Relaxed structures: In0.5Al0.5As/GaAs0.25Sb0.75 on InP(110)

Each layer is strained to the substrate's lattice, and an alloy is one quasirandom cell.

A superlattice of the two layers (Al16As40Ga32In16Sb24), relaxed in r2SCAN:
128
Lattice="8.3226 0 0 0 11.77 0 0 0 33.7215" pbc="T T T"
As 2.177 10.244 0.941
As 2.086 4.315 1.026
As 6.236 4.27 1
In 8.307 5.843 1.076
In 4.176 5.866 1.092
As 6.133 10.169 1.138
Al 4.17 11.634 1.147
In 8.299 11.652 1.104
As 4.16 1.178 3.216
In 2.118 2.808 3.162
In 6.203 2.817 3.19
As 8.216 7.403 3.161
In 2.114 8.796 3.156
Al 6.211 8.795 3.198
As 8.321 1.299 3.304
As 4.272 7.295 3.291
As 2.184 4.46 5.201
As 6.24 10.224 5.238
As 6.123 4.347 5.341
Al 4.187 5.866 5.281
In 8.284 5.862 5.271
As 2.077 10.327 5.326
Al 4.188 11.632 5.291
Al 8.291 11.646 5.286
As 8.215 1.396 7.21
In 2.113 2.819 7.244
As 4.158 7.399 7.209
As 4.269 1.289 7.306
Al 6.208 2.814 7.263
As 0 7.51 7.306
Al 2.108 8.811 7.267
Al 6.212 8.799 7.268
As 6.238 4.228 9.258
In 8.285 5.861 9.343
As 2.183 10.225 9.272
Al 4.188 11.634 9.33
As 2.076 4.333 9.368
In 4.191 5.861 9.356
As 6.127 10.123 9.355
In 8.286 11.645 9.364
As 4.165 1.159 11.425
As 8.211 7.412 11.444
Al 6.21 8.812 11.45
In 2.119 2.796 11.475
In 6.203 2.815 11.466
In 2.117 8.801 11.492
As 8.317 1.275 11.593
As 4.282 7.298 11.566
As 2.187 4.479 13.476
In 8.293 5.865 13.544
As 6.24 10.211 13.496
Al 4.181 11.633 13.521
As 6.129 4.355 13.601
Al 4.183 5.881 13.57
Al 8.301 11.636 13.596
As 2.083 10.318 13.661
As 4.224 1.364 15.474
As 8.257 1.395 15.535
Al 6.226 2.795 15.496
Al 6.234 8.726 15.486
In 2.093 2.911 15.554
As 4.126 7.371 15.554
As 0.035 7.453 15.63
Al 2.09 8.846 15.636
Ga 4.083 0.001 17.514
Ga 0.07 0.081 17.622
Sb 6.259 4.409 17.593
Ga 0.075 5.947 17.565
Ga 4.079 5.909 17.56
Sb 6.253 10.328 17.583
As 2.065 10.369 17.625
As 2.057 4.494 17.661
As 0.068 1.497 19.674
Sb 4.124 1.506 19.66
Ga 6.354 2.894 19.734
Ga 2 3.038 19.659
Sb 0.051 7.445 19.721
Sb 4.108 7.442 19.695
Ga 6.24 8.893 19.741
Ga 2.081 9.086 19.758
Ga 4.043 0.048 21.841
Ga 0.114 0.114 21.754
Ga 4.144 5.967 21.837
Sb 2.067 4.432 21.89
Sb 6.262 4.438 21.864
Ga 0.021 5.995 21.876
As 2.063 10.396 21.869
Sb 6.253 10.402 21.87
Sb 0.053 1.5 24.013
Sb 4.111 1.502 24.031
Ga 6.247 2.974 24.03
Sb 0.047 7.449 24.032
Sb 4.117 7.443 24.011
Ga 6.254 8.929 24.05
Ga 2.069 9.088 24.017
Ga 2.077 3.104 24.145
Ga 4.063 0.008 26.174
Ga 0.099 0.084 26.23
Sb 6.258 4.447 26.187
As 2.064 4.462 26.191
Ga 0.105 5.92 26.155
Ga 4.056 5.897 26.154
As 2.064 10.385 26.171
Sb 6.259 10.38 26.216
As 0.072 1.516 28.248
Ga 2.002 3.043 28.224
Sb 4.123 1.52 28.3
Ga 6.355 2.891 28.308
Sb 0.058 7.429 28.291
Sb 4.105 7.437 28.267
Ga 6.245 8.876 28.339
Ga 2.08 9.07 28.292
Ga 0.106 0.124 30.3
Ga 4.151 5.947 30.392
As 2.063 10.409 30.394
Ga 4.054 0.048 30.462
Sb 2.065 4.42 30.475
Sb 6.259 4.429 30.451
Ga 0.01 5.991 30.459
Sb 6.26 10.409 30.467
Sb 0.013 1.49 32.548
Sb 4.151 7.459 32.52
Ga 2.091 9.051 32.497
Ga 6.225 2.99 32.643
Sb 0.013 7.499 32.574
Sb 4.154 1.419 32.706
Ga 2.101 3.009 32.698
Ga 6.231 8.995 32.696
